Relaxed crystal structures

NaSb3O8 (P21/c), relaxed in r2SCAN:
{"group": "P2_1/c", "cell": {"a": 5.686, "b": 4.809, "c": 10.52, "beta": 97.37}, "sites": [["Na", "2a", 0, 0, 0], ["Sb", "2d", 0.5, 0, 0.5], ["Sb", "4e", 0.2412, -0.0228, 0.7501], ["O", "4e", 0.2335, 0.3534, 0.0799], ["O", "4e", 0.481, 0.2769, 0.8267], ["O", "4e", 0.7015, 0.2924, 0.5846], ["O", "4e", 0.997, 0.2976, 0.3136]]}

HfSn3O8 (P2/m), relaxed in r2SCAN:
{"group": "P2/m", "cell": {"a": 9.569, "b": 3.202, "c": 4.786, "beta": 89.79}, "sites": [["Hf", "1a", 0, 0, 0], ["Sn", "1d", 0.5, 0, 0], ["Sn", "2n", 0.2522, 0.5, 0.5014], ["O", "2m", 0.155, 0, 0.307], ["O", "2m", 0.6509, 0, 0.3053], ["O", "2n", 0.4027, 0.5, 0.1928], ["O", "2n", 0.9021, 0.5, 0.1965]]}

Sn3GeO8 (P21/c), relaxed in r2SCAN:
{"group": "P2_1/c", "cell": {"a": 5.607, "b": 4.684, "c": 10.454, "beta": 97.34}, "sites": [["Ge", "2a", 0, 0, 0], ["Sn", "2d", 0.5, 0, 0.5], ["Sn", "4e", 0.2419, 0.009, 0.7498], ["O", "4e", 0.2223, 0.2843, 0.0733], ["O", "4e", 0.4729, 0.323, 0.8227], ["O", "4e", 0.7459, 0.3124, 0.5714], ["O", "4e", 0.9713, 0.3099, 0.3361]]}

Sn3GeO8 (P2/m), relaxed in r2SCAN:
{"group": "P2/m", "cell": {"a": 9.358, "b": 3.129, "c": 4.661, "beta": 90.65}, "sites": [["Ge", "1a", 0, 0, 0], ["Sn", "1d", 0.5, 0, 0], ["Sn", "2n", 0.2389, 0.5, 0.4958], ["O", "2m", 0.1404, 0, 0.2863], ["O", "2m", 0.6596, 0, 0.3094], ["O", "2n", 0.3996, 0.5, 0.1957], ["O", "2n", 0.9112, 0.5, 0.1832]]}
